Relaxed crystal structures

SmTl (Pm-3m), relaxed in PBE:
{"group": "Pm-3m", "cell": {"a": 3.862}, "sites": [["Sm", "1a", 0, 0, 0], ["Tl", "1b", 0.5, 0.5, 0.5]]}

SrHg (Pm-3m), relaxed in PBE:
{"group": "Pm-3m", "cell": {"a": 4.015}, "sites": [["Sr", "1a", 0, 0, 0], ["Hg", "1b", 0.5, 0.5, 0.5]]}

LaBi (Pm-3m), relaxed in PBE:
{"group": "Pm-3m", "cell": {"a": 4.051}, "sites": [["La", "1a", 0, 0, 0], ["Bi", "1b", 0.5, 0.5, 0.5]]}

LaSn (Pm-3m), relaxed in PBE:
{"group": "Pm-3m", "cell": {"a": 3.969}, "sites": [["La", "1a", 0, 0, 0], ["Sn", "1b", 0.5, 0.5, 0.5]]}
